Relaxed crystal structures

Rb3VCl6 (R-3m), relaxed in r2SCAN+U:
{"group": "R-3m", "cell": {"a": 7.211, "c": 22.268}, "sites": [["Rb", "3a", 0, 0, 0], ["Rb", "6c", 0, 0, 0.2163], ["V", "3b", 0, 0, 0.5], ["Cl", "18h", 0.1567, 0.8433, 0.5624]]}

Rb3ScCl6 (R-3m), no spin, relaxed in r2SCAN+U:
{"group": "R-3m", "cell": {"a": 7.327, "c": 22.752}, "sites": [["Rb", "3a", 0, 0, 0], ["Rb", "6c", 0, 0, 0.2137], ["Sc", "3b", 0, 0, 0.5], ["Cl", "18h", 0.16, 0.84, 0.5634]]}

Rb2VCl4 (I4/mmm), relaxed in r2SCAN+U:
{"group": "I4/mmm", "cell": {"a": 5.001, "c": 16.192}, "sites": [["V", "2a", 0, 0, 0], ["Rb", "4e", 0, 0, 0.3578], ["Cl", "4c", 0, 0.5, 0], ["Cl", "4e", 0, 0, 0.1553]]}

Cs2RbVCl6 (Fm-3m), relaxed in r2SCAN+U:
{"group": "Fm-3m", "cell": {"a": 10.951}, "sites": [["V", "4a", 0, 0, 0], ["Rb", "4b", 0.5, 0.5, 0.5], ["Cs", "8c", 0.25, 0.25, 0.25], ["Cl", "24e", 0.2187, 0, 0]]}

Cs2RbVCl6 (P-1), relaxed in r2SCAN+U:
{"group": "P-1", "cell": {"a": 7.621, "b": 7.665, "c": 7.726, "alpha": 61.6, "beta": 60.85, "gamma": 61.27}, "sites": [["Cs", "2i", 0.2482, 0.2537, 0.2533], ["Rb", "1a", 0, 0, 0], ["V", "1h", 0.5, 0.5, 0.5], ["Cl", "2i", 0.2541, 0.7155, 0.3106], ["Cl", "2i", 0.27, 0.6693, 0.7638], ["Cl", "2i", 0.3258, 0.2402, 0.6895]]}

Cs2RbGaCl6 (P-1), no spin, relaxed in r2SCAN+U:
{"group": "P-1", "cell": {"a": 7.628, "b": 7.657, "c": 7.758, "alpha": 89.91, "beta": 60.39, "gamma": 60.53}, "sites": [["Cs", "2i", 0.4987, 0.7478, 0.2537], ["Rb", "1a", 0, 0, 0], ["Ga", "1g", 0, 0.5, 0.5], ["Cl", "2i", -0.0009, 0.7434, 0.6907], ["Cl", "2i", 0.0359, 0.6746, 0.243], ["Cl", "2i", 0.4335, 0.2719, 0.3093]]}
